Relaxed structures from a DFT study of Ti on Si's site at the Si core of the Frank partial of vacancy type in SiC (P63mc)

They can include metastable forms and reference structures, such as a clean host or a free molecule. Learned potentials proposed many of the starting structures, and made any amorphous part.

The defect in the dipole's cell (C360Si359Ti), relaxed in r2SCAN:
720
Lattice="15.9459 -19.0004 0.0069 16.0182 19.0004 0.1043 0 0 12.3107" pbc="T T T"
C 19.445 -6.55 0.055
C 14.189 -6.488 0.05
Si 15.974 -5.931 0.068
Si 21.196 -5.873 0.062
C 16.028 -4.06 0.105
C 21.248 -4.006 0.093
C 10.708 -3.706 0.068
Si 17.792 -3.44 0.111
Si 12.547 -3.335 0.104
C 8.99 2.867 0.12
Si 21.25 3.989 0.147
C 10.689 5.609 0.118
Si 7.117 5.751 0.068
C 21.277 5.85 0.107
C 16.012 5.929 0.124
Si 12.46 6.375 0.12
Si 17.773 6.571 0.116
C 7.126 7.664 0.066
C 12.472 8.252 0.098
C 17.771 8.463 0.091
Si 10.664 8.681 0.086
Si 15.995 9.078 0.091
C 10.675 10.559 0.065
C 17.873 -1.566 0.151
C 12.691 -1.509 0.188
Si 10.981 -0.868 0.237
Si 16.133 -0.936 0.162
Si 21.361 -0.921 0.152
C 16.127 0.929 0.195
Si 19.542 1.548 0.224
Si 14.391 1.55 0.209
C 14.296 3.41 0.164
C 19.494 3.419 0.157
Si 10.734 3.749 0.156
Si 16.034 4.056 0.154
C 11.044 0.92 0.295
C 21.279 0.91 0.305
Si 9.223 1.026 0.399
Si 6.356 0.233 1.222
C 4.493 -0.356 1.343
C 25.256 0.457 1.344
C 7.998 -3.315 1.406
C 2.63 -2.9 1.443
Si 4.458 -2.304 1.417
Si 0.79 0.324 1.423
C 16.782 -16.753 1.468
C 18.616 -14.201 1.519
C 13.232 -14.038 1.499
Si 15.03 -13.489 1.512
Si 20.404 -13.519 1.547
C 15.039 -11.571 1.542
C 9.73 -11.098 1.518
Si 13.284 -10.822 1.536
C 7.945 -8.385 1.501
Si 11.511 -8.146 1.538
C 6.165 -5.673 1.476
Si 7.97 -5.222 1.462
Si 24.231 -1.115 1.539
C 30.894 -0.306 1.535
Si 27.185 0.529 1.477
C 6.349 2.287 1.479
Si 2.664 2.878 1.468
C 20.398 -11.59 1.574
Si 18.604 -10.997 1.562
C 18.592 -9.097 1.581
C 13.262 -8.93 1.555
C 23.914 -8.692 1.6
Si 16.823 -8.458 1.577
Si 22.07 -8.319 1.596
C 16.833 -6.569 1.604
C 21.943 -6.493 1.613
C 11.516 -6.264 1.556
Si 18.598 -5.942 1.615
Si 13.335 -5.831 1.592
Ti 23.852 -5.843 1.599
C 18.643 -4.068 1.643
C 13.396 -3.982 1.639
C 23.866 -3.877 1.597
Si 20.395 -3.411 1.643
Si 9.817 -3.009 1.61
Si 25.518 -2.977 1.592
C 29.114 -2.932 1.565
C 27.365 2.519 1.561
Si 29.187 3.025 1.574
Si 8.038 3.31 1.632
Si 23.878 3.799 1.577
C 8.028 5.222 1.618
C 23.933 5.646 1.588
Si 25.754 6.003 1.601
Si 9.773 6.103 1.647
Si 20.416 6.508 1.643
C 9.79 7.994 1.628
Si 7.977 8.397 1.606
C 15.126 8.422 1.635
C 20.419 8.391 1.621
Si 23.994 8.724 1.608
Si 13.333 8.941 1.631
Si 18.658 9.077 1.625
C 13.325 10.842 1.608
C 18.644 10.976 1.606
Si 11.517 11.3 1.601
Si 22.203 11.417 1.602
Si 16.862 11.634 1.603
C 11.504 13.217 1.588
C 16.846 13.556 1.582
Si 13.226 14.089 1.58
Si 18.642 14.175 1.575
Si 14.975 16.756 1.553
Si 15.18 -3.418 1.65
C 15.277 -1.554 1.699
C 20.491 -1.55 1.684
Si 13.55 -0.915 1.725
Si 18.732 -0.94 1.695
Si 16.961 1.561 1.733
C 11.681 3.323 1.706
C 16.898 3.437 1.697
C 22.093 3.357 1.69
Si 13.412 3.99 1.697
Si 18.643 4.054 1.692
C 13.374 5.841 1.664
C 18.643 5.93 1.658
Si 15.128 6.536 1.659
C 9.95 -1.177 1.805
C 13.569 0.927 1.758
C 18.698 0.925 1.752
Si 11.829 1.508 1.809
Si 22.168 1.511 1.883
C 8.765 -0.066 2.047
C 7.282 -0.557 2.611
Si 24.478 1.272 2.83
Si 7.181 -2.508 2.9
Si 3.567 0.306 2.916
C 14.04 -16.692 3.003
Si 15.873 -16.098 3.012
C 15.912 -14.173 3.046
Si 12.381 -13.298 3.043
Si 8.846 -7.847 3.04
C 8.831 -5.948 3.018
Si 5.314 -4.946 3.006
C 5.347 -3.001 2.966
C 1.719 -0.324 2.952
C 28.061 -0.27 3.039
C 3.587 2.238 2.998
Si 5.404 2.909 3.026
Si 17.711 -13.557 3.062
C 17.714 -11.638 3.094
C 12.382 -11.384 3.07
Si 15.939 -10.97 3.087
Si 21.257 -10.891 3.126
Si 10.636 -10.568 3.06
C 15.93 -9.075 3.109
C 21.239 -9.01 3.14
C 10.598 -8.677 3.07
Si 14.174 -8.366 3.101
Si 19.46 -8.437 3.132
C 14.189 -6.488 3.129
Si 15.974 -5.931 3.148
Si 10.659 -5.57 3.095
C 10.708 -3.706 3.145
Si 22.994 -3.34 3.139
C 26.502 -3.335 3.132
Si 28.165 -2.331 3.101
C 23.157 -1.432 3.11
Si 29.961 0.356 3.071
C 24.698 3.091 3.094
Si 26.543 3.324 3.11
C 5.383 4.873 3.08
C 26.601 5.247 3.135
Si 7.117 5.751 3.143
Si 23.075 6.329 3.139
C 7.126 7.663 3.141
C 23.078 8.204 3.145
C 10.674 10.559 3.143
C 21.305 10.848 3.143
C 15.979 10.981 3.147
Si 14.18 11.553 3.143
Si 19.541 11.587 3.141
C 14.155 13.495 3.123
C 19.531 13.508 3.118
Si 15.935 14.189 3.117
C 15.907 16.118 3.095
Si 17.73 16.752 3.083
Si 24.815 -8.037 3.17
C 19.445 -6.551 3.168
Si 21.195 -5.873 3.167
Si 26.549 -5.261 3.151
C 16.028 -4.06 3.184
C 21.247 -4.006 3.175
Si 17.792 -3.44 3.189
Si 12.548 -3.335 3.182
C 17.873 -1.566 3.229
Si 16.133 -0.936 3.24
Si 21.361 -0.921 3.229
C 8.989 2.867 3.197
C 14.296 3.41 3.241
C 19.494 3.419 3.235
Si 10.734 3.749 3.232
Si 21.25 3.989 3.225
Si 16.034 4.056 3.232
C 10.688 5.609 3.193
C 21.277 5.85 3.184
C 16.012 5.929 3.202
Si 12.46 6.375 3.197
Si 17.773 6.571 3.193
C 12.472 8.252 3.174
C 17.771 8.463 3.169
Si 10.664 8.681 3.165
Si 21.323 8.957 3.156
Si 15.995 9.078 3.169
C 24.884 -6.179 3.254
C 12.691 -1.509 3.265
Si 10.981 -0.868 3.314
C 16.127 0.929 3.272
Si 19.542 1.548 3.301
Si 14.391 1.55 3.287
C 11.044 0.92 3.373
C 21.278 0.91 3.383
Si 9.224 1.026 3.476
Si 6.356 0.232 4.3
C 4.493 -0.356 4.421
C 25.258 0.457 4.422
C 16.782 -16.753 4.545
Si 7.97 -5.221 4.539
C 7.998 -3.315 4.483
C 2.63 -2.9 4.52
Si 4.458 -2.304 4.494
Si 0.79 0.324 4.501
Si 2.663 2.877 4.546
C 18.616 -14.202 4.597
C 13.232 -14.038 4.577
Si 15.03 -13.489 4.59
Si 20.404 -13.521 4.626
C 15.039 -11.571 4.62
C 9.73 -11.098 4.595
Si 18.603 -10.999 4.641
Si 13.283 -10.822 4.613
C 13.262 -8.93 4.632
C 7.945 -8.385 4.578
Si 11.511 -8.146 4.616
C 11.516 -6.264 4.634
C 6.166 -5.673 4.553
C 29.116 -2.932 4.645
Si 24.227 -1.108 4.616
C 30.894 -0.305 4.613
Si 27.186 0.53 4.555
C 6.349 2.287 4.556
C 27.365 2.52 4.639
Si 14.976 16.756 4.631
C 20.397 -11.593 4.655
C 18.589 -9.101 4.663
C 23.923 -8.749 4.684
Si 16.822 -8.458 4.657
Si 22.114 -8.309 4.675
C 16.828 -6.569 4.688
C 22.115 -6.441 4.689
Si 18.589 -5.938 4.702
Si 13.335 -5.831 4.67
Si 23.87 -5.71 4.708
C 18.64 -4.065 4.724
C 13.395 -3.982 4.717
C 23.843 -3.892 4.685
Si 15.18 -3.418 4.728
Si 20.392 -3.406 4.722
Si 9.816 -3.009 4.687
Si 25.498 -2.978 4.672
Si 29.186 3.025 4.651
Si 8.038 3.31 4.709
Si 23.878 3.799 4.654
C 8.028 5.222 4.695
C 23.933 5.646 4.665
C 13.373 5.841 4.741
C 18.643 5.931 4.736
Si 25.754 6.003 4.678
Si 9.778 6.099 4.725
Si 15.128 6.536 4.736
Si 20.416 6.508 4.721
C 9.798 7.983 4.706
Si 7.982 8.374 4.686
C 15.126 8.422 4.712
C 20.419 8.391 4.699
Si 23.994 8.725 4.685
Si 13.333 8.941 4.709
Si 18.658 9.077 4.703
C 13.326 10.841 4.686
C 18.645 10.976 4.684
Si 11.519 11.303 4.681
Si 22.203 11.417 4.679
Si 16.862 11.634 4.681
C 11.524 13.219 4.678
C 16.846 13.556 4.66
Si 13.234 14.09 4.664
Si 18.642 14.175 4.653
C 15.277 -1.553 4.776
C 20.49 -1.546 4.762
Si 13.55 -0.914 4.803
Si 18.731 -0.939 4.772
C 13.569 0.928 4.835
C 18.697 0.926 4.83
Si 16.96 1.561 4.81
C 11.68 3.323 4.783
C 16.897 3.438 4.774
C 22.093 3.357 4.768
Si 13.412 3.99 4.775
Si 18.643 4.054 4.769
C 9.95 -1.177 4.882
Si 11.829 1.508 4.886
Si 22.168 1.512 4.96
C 8.765 -0.066 5.124
C 7.282 -0.557 5.688
Si 24.478 1.273 5.908
C 5.347 -3.001 6.044
Si 7.181 -2.508 5.977
C 1.719 -0.324 6.03
Si 3.567 0.306 5.994
C 14.04 -16.692 6.081
Si 15.872 -16.099 6.09
C 15.912 -14.174 6.124
Si 17.711 -13.558 6.14
Si 12.381 -13.298 6.121
C 12.382 -11.384 6.148
Si 10.636 -10.568 6.137
C 10.598 -8.677 6.148
Si 8.846 -7.847 6.117
C 8.831 -5.947 6.096
Si 5.315 -4.946 6.084
C 28.06 -0.27 6.117
Si 29.961 0.355 6.149
C 3.586 2.237 6.076
Si 5.404 2.908 6.104
C 17.713 -11.639 6.172
Si 15.938 -10.971 6.165
Si 21.261 -10.887 6.2
C 15.929 -9.076 6.188
C 21.248 -8.999 6.209
Si 14.173 -8.366 6.179
Si 19.468 -8.437 6.205
Si 24.799 -8.038 6.224
C 14.187 -6.488 6.208
C 19.474 -6.548 6.229
C 24.802 -6.169 6.237
Si 15.971 -5.93 6.227
Si 21.229 -5.868 6.232
Si 10.658 -5.569 6.173
Si 26.529 -5.267 6.215
C 10.708 -3.705 6.223
Si 22.986 -3.314 6.217
C 26.495 -3.337 6.207
Si 28.161 -2.333 6.178
C 23.153 -1.419 6.188
C 24.698 3.092 6.171
Si 26.543 3.324 6.188
C 5.383 4.87 6.157
C 26.601 5.247 6.212
Si 7.117 5.746 6.222
Si 23.075 6.33 6.216
C 7.125 7.653 6.22
C 23.078 8.204 6.223
C 17.771 8.463 6.246
Si 10.661 8.684 6.242
Si 21.323 8.957 6.233
Si 15.995 9.078 6.246
C 10.665 10.566 6.22
C 21.306 10.848 6.221
C 15.979 10.981 6.225
Si 14.181 11.553 6.22
Si 19.541 11.587 6.218
C 14.161 13.495 6.203
C 19.532 13.508 6.196
Si 15.938 14.189 6.197
C 15.908 16.118 6.173
Si 17.731 16.752 6.161
C 16.026 -4.059 6.262
C 21.249 -4.001 6.251
Si 17.79 -3.437 6.267
Si 12.547 -3.334 6.26
C 17.872 -1.564 6.307
C 12.691 -1.509 6.343
Si 16.132 -0.935 6.317
Si 21.357 -0.914 6.307
C 16.126 0.93 6.35
C 8.989 2.867 6.275
C 14.295 3.41 6.319
C 19.494 3.421 6.312
Si 10.735 3.747 6.31
Si 21.25 3.989 6.302
Si 16.034 4.056 6.309
C 10.689 5.606 6.272
C 16.012 5.93 6.279
C 21.277 5.85 6.262
Si 12.459 6.376 6.275
Si 17.772 6.571 6.271
C 12.47 8.254 6.252
Si 10.981 -0.868 6.392
Si 14.39 1.551 6.364
Si 19.54 1.55 6.379
C 11.044 0.92 6.45
C 21.276 0.915 6.46
Si 9.223 1.026 6.554
Si 6.356 0.232 7.378
C 4.493 -0.356 7.499
C 25.258 0.46 7.5
C 16.782 -16.753 7.623
C 6.166 -5.673 7.631
Si 7.97 -5.221 7.617
C 7.998 -3.315 7.561
C 2.631 -2.9 7.598
Si 4.459 -2.304 7.572
Si 0.79 0.324 7.578
Si 27.186 0.53 7.633
C 6.35 2.286 7.634
Si 2.664 2.877 7.623
C 18.616 -14.202 7.674
C 13.231 -14.038 7.655
Si 15.029 -13.489 7.667
Si 20.405 -13.52 7.703
C 15.038 -11.572 7.698
C 20.398 -11.59 7.729
C 9.73 -11.098 7.673
Si 18.604 -10.998 7.717
Si 13.283 -10.823 7.691
C 18.593 -9.099 7.737
C 13.261 -8.931 7.71
Si 16.824 -8.458 7.733
C 7.945 -8.385 7.656
Si 11.51 -8.146 7.694
C 11.514 -6.264 7.712
Si 13.332 -5.831 7.747
Si 25.497 -2.976 7.747
C 29.114 -2.933 7.721
Si 24.227 -1.103 7.694
C 30.893 -0.306 7.691
C 27.365 2.52 7.717
Si 29.186 3.026 7.729
Si 23.878 3.799 7.732
C 23.933 5.646 7.743
C 11.506 13.215 7.744
C 16.85 13.556 7.737
Si 13.227 14.088 7.735
Si 18.644 14.175 7.73
Si 14.975 16.755 7.708
C 23.923 -8.749 7.756
Si 22.116 -8.307 7.752
C 16.837 -6.568 7.76
C 22.114 -6.438 7.766
Si 18.603 -5.938 7.77
Si 23.862 -5.707 7.756
C 18.642 -4.065 7.799
C 13.394 -3.982 7.794
C 23.84 -3.887 7.753
Si 15.179 -3.417 7.806
Si 20.392 -3.406 7.798
Si 9.816 -3.008 7.765
C 20.489 -1.545 7.84
Si 18.73 -0.937 7.85
Si 8.039 3.309 7.788
C 22.093 3.359 7.846
Si 18.643 4.055 7.847
C 8.029 5.219 7.774
C 13.373 5.842 7.819
C 18.643 5.931 7.814
Si 25.754 6.004 7.756
Si 9.778 6.098 7.802
Si 15.127 6.536 7.814
Si 20.416 6.508 7.799
C 9.797 7.983 7.784
Si 7.981 8.373 7.761
C 15.126 8.423 7.79
C 20.42 8.391 7.777
Si 23.995 8.725 7.763
Si 13.332 8.942 7.787
Si 18.658 9.077 7.78
C 13.324 10.842 7.763
C 18.646 10.976 7.761
Si 11.515 11.301 7.757
Si 22.203 11.417 7.757
Si 16.863 11.634 7.759
C 15.276 -1.553 7.854
Si 13.55 -0.914 7.88
C 13.569 0.928 7.913
C 18.697 0.927 7.908
Si 16.959 1.562 7.888
C 11.68 3.323 7.861
C 16.897 3.438 7.852
Si 13.412 3.99 7.853
C 9.95 -1.177 7.96
Si 11.829 1.508 7.964
Si 22.167 1.513 8.038
C 8.765 -0.066 8.202
C 7.282 -0.557 8.766
Si 24.478 1.274 8.987
C 5.347 -3.001 9.122
Si 7.181 -2.508 9.055
C 1.719 -0.324 9.107
Si 3.567 0.306 9.071
C 14.04 -16.692 9.158
Si 15.873 -16.099 9.168
C 15.912 -14.174 9.201
Si 17.711 -13.558 9.217
Si 12.381 -13.298 9.199
C 17.713 -11.639 9.248
C 12.382 -11.384 9.226
Si 15.939 -10.971 9.242
Si 10.636 -10.568 9.215
C 10.598 -8.677 9.226
Si 8.846 -7.847 9.195
C 8.831 -5.947 9.174
Si 5.315 -4.946 9.162
C 28.06 -0.27 9.194
Si 29.961 0.356 9.227
C 3.586 2.238 9.154
Si 5.404 2.908 9.181
C 24.698 3.092 9.249
C 5.383 4.87 9.234
C 15.908 16.118 9.249
Si 17.731 16.752 9.238
Si 21.261 -10.887 9.276
C 15.929 -9.076 9.263
C 21.248 -8.998 9.284
Si 14.173 -8.366 9.255
Si 19.468 -8.437 9.281
Si 24.799 -8.038 9.29
C 14.187 -6.488 9.282
C 19.474 -6.548 9.304
C 24.803 -6.169 9.272
Si 15.971 -5.93 9.299
Si 21.23 -5.868 9.307
Si 10.658 -5.569 9.251
Si 26.529 -5.267 9.286
C 16.026 -4.059 9.338
C 21.25 -4.001 9.328
C 10.708 -3.705 9.301
Si 17.79 -3.437 9.343
Si 12.547 -3.334 9.338
Si 22.987 -3.313 9.288
C 26.495 -3.337 9.281
Si 28.162 -2.333 9.254
C 23.153 -1.419 9.265
Si 26.543 3.324 9.266
C 26.601 5.247 9.29
C 10.69 5.606 9.35
Si 7.117 5.746 9.299
C 21.277 5.85 9.34
Si 23.075 6.33 9.294
Si 17.772 6.571 9.349
C 7.125 7.654 9.297
C 23.078 8.205 9.301
C 12.47 8.254 9.33
C 17.771 8.463 9.324
Si 10.661 8.684 9.32
Si 21.323 8.957 9.311
Si 15.995 9.078 9.324
C 10.665 10.566 9.299
C 21.306 10.848 9.298
C 15.98 10.981 9.301
Si 14.181 11.553 9.297
Si 19.541 11.587 9.296
C 14.161 13.495 9.273
C 19.532 13.508 9.274
Si 15.938 14.189 9.271
C 17.872 -1.564 9.384
C 12.691 -1.509 9.421
Si 16.132 -0.935 9.395
Si 21.357 -0.914 9.384
C 16.126 0.93 9.428
Si 14.39 1.551 9.442
C 8.989 2.867 9.353
C 14.295 3.41 9.397
C 19.494 3.421 9.39
Si 10.735 3.747 9.388
Si 21.25 3.989 9.38
Si 16.034 4.056 9.387
C 16.012 5.93 9.357
Si 12.459 6.376 9.353
Si 10.98 -0.868 9.47
C 11.044 0.92 9.529
C 21.276 0.915 9.538
Si 19.54 1.55 9.457
Si 9.223 1.026 9.632
Si 6.356 0.232 10.456
C 7.998 -3.315 10.639
Si 4.458 -2.304 10.649
C 4.493 -0.356 10.577
C 25.259 0.457 10.578
C 16.782 -16.753 10.701
C 13.232 -14.038 10.732
Si 15.03 -13.489 10.745
C 7.945 -8.385 10.734
C 6.166 -5.673 10.709
Si 7.97 -5.221 10.695
C 2.63 -2.9 10.676
Si 0.79 0.324 10.656
Si 27.186 0.53 10.71
C 6.349 2.287 10.712
Si 2.664 2.877 10.701
C 18.616 -14.202 10.752
Si 20.404 -13.52 10.779
C 15.039 -11.571 10.775
C 20.397 -11.593 10.804
C 9.73 -11.098 10.751
Si 18.603 -10.999 10.793
Si 13.284 -10.822 10.769
C 18.589 -9.1 10.81
C 13.262 -8.93 10.787
C 23.923 -8.749 10.827
Si 16.822 -8.458 10.808
Si 22.114 -8.309 10.828
Si 11.511 -8.146 10.771
C 16.828 -6.569 10.832
C 22.116 -6.44 10.844
C 11.516 -6.264 10.789
Si 18.589 -5.937 10.838
Si 13.335 -5.831 10.824
Si 23.871 -5.709 10.803
C 23.844 -3.891 10.821
Si 9.816 -3.009 10.843
Si 25.498 -2.978 10.822
C 29.117 -2.932 10.796
Si 24.227 -1.107 10.772
C 30.894 -0.305 10.768
C 27.365 2.52 10.794
Si 29.187 3.026 10.807
Si 23.878 3.799 10.81
C 23.933 5.646 10.821
Si 25.754 6.003 10.834
Si 7.982 8.374 10.836
Si 23.994 8.725 10.841
C 13.326 10.841 10.84
C 18.645 10.976 10.839
Si 11.519 11.303 10.833
Si 22.203 11.417 10.835
Si 16.862 11.634 10.836
C 11.526 13.219 10.809
C 16.847 13.556 10.815
Si 13.234 14.09 10.806
Si 18.642 14.175 10.808
Si 14.976 16.756 10.785
C 18.641 -4.064 10.874
C 13.395 -3.982 10.872
Si 15.18 -3.418 10.883
Si 20.393 -3.406 10.874
C 15.277 -1.553 10.932
C 20.49 -1.546 10.917
Si 18.731 -0.938 10.928
Si 8.038 3.31 10.866
C 11.68 3.323 10.94
C 16.897 3.438 10.93
C 22.093 3.357 10.924
Si 13.412 3.99 10.931
Si 18.643 4.055 10.925
C 8.028 5.222 10.852
C 13.373 5.841 10.896
C 18.643 5.931 10.892
Si 9.778 6.099 10.88
Si 15.128 6.536 10.892
Si 20.416 6.508 10.876
C 9.798 7.983 10.862
C 15.126 8.422 10.868
C 20.419 8.391 10.854
Si 13.333 8.941 10.864
Si 18.658 9.077 10.858
C 9.95 -1.177 11.038
Si 13.55 -0.914 10.958
C 13.569 0.928 10.991
C 18.697 0.926 10.986
Si 11.829 1.508 11.042
Si 16.96 1.561 10.966
Si 22.168 1.512 11.116
C 8.764 -0.066 11.28
C 7.282 -0.557 11.844
Si 7.181 -2.508 12.133
Si 3.567 0.306 12.149
Si 24.479 1.273 12.064
C 14.04 -16.692 12.236
Si 15.873 -16.098 12.245
Si 5.314 -4.946 12.24
C 5.347 -3.001 12.199
C 1.719 -0.324 12.185
C 3.587 2.238 12.231
C 15.912 -14.173 12.279
Si 17.711 -13.557 12.294
Si 12.381 -13.298 12.276
C 17.714 -11.638 12.326
C 12.382 -11.384 12.303
Si 15.939 -10.97 12.319
Si 10.636 -10.568 12.293
C 15.93 -9.075 12.341
C 10.598 -8.677 12.304
Si 14.174 -8.366 12.334
Si 24.816 -8.037 12.344
Si 8.846 -7.847 12.273
C 24.888 -6.179 12.254
C 8.831 -5.948 12.251
Si 10.659 -5.57 12.328
Si 26.55 -5.262 12.349
Si 28.165 -2.331 12.33
C 23.157 -1.432 12.343
C 28.061 -0.27 12.271
Si 29.962 0.356 12.304
Si 5.404 2.909 12.259
C 24.698 3.091 12.327
Si 26.543 3.324 12.343
C 5.383 4.873 12.312
C 15.907 16.118 12.328
Si 17.73 16.752 12.316
Si 21.257 -10.891 12.35
C 21.239 -9.009 12.353
Si 19.46 -8.437 12.354
Si 22.994 -3.339 12.366
C 26.502 -3.335 12.356
C 26.601 5.247 12.368
Si 23.075 6.329 12.372
C 23.078 8.204 12.378
Si 21.323 8.957 12.389
C 21.305 10.848 12.376
C 15.979 10.981 12.379
Si 14.18 11.553 12.374
Si 19.541 11.587 12.374
C 14.155 13.495 12.354
C 19.531 13.508 12.352
Si 15.935 14.189 12.35
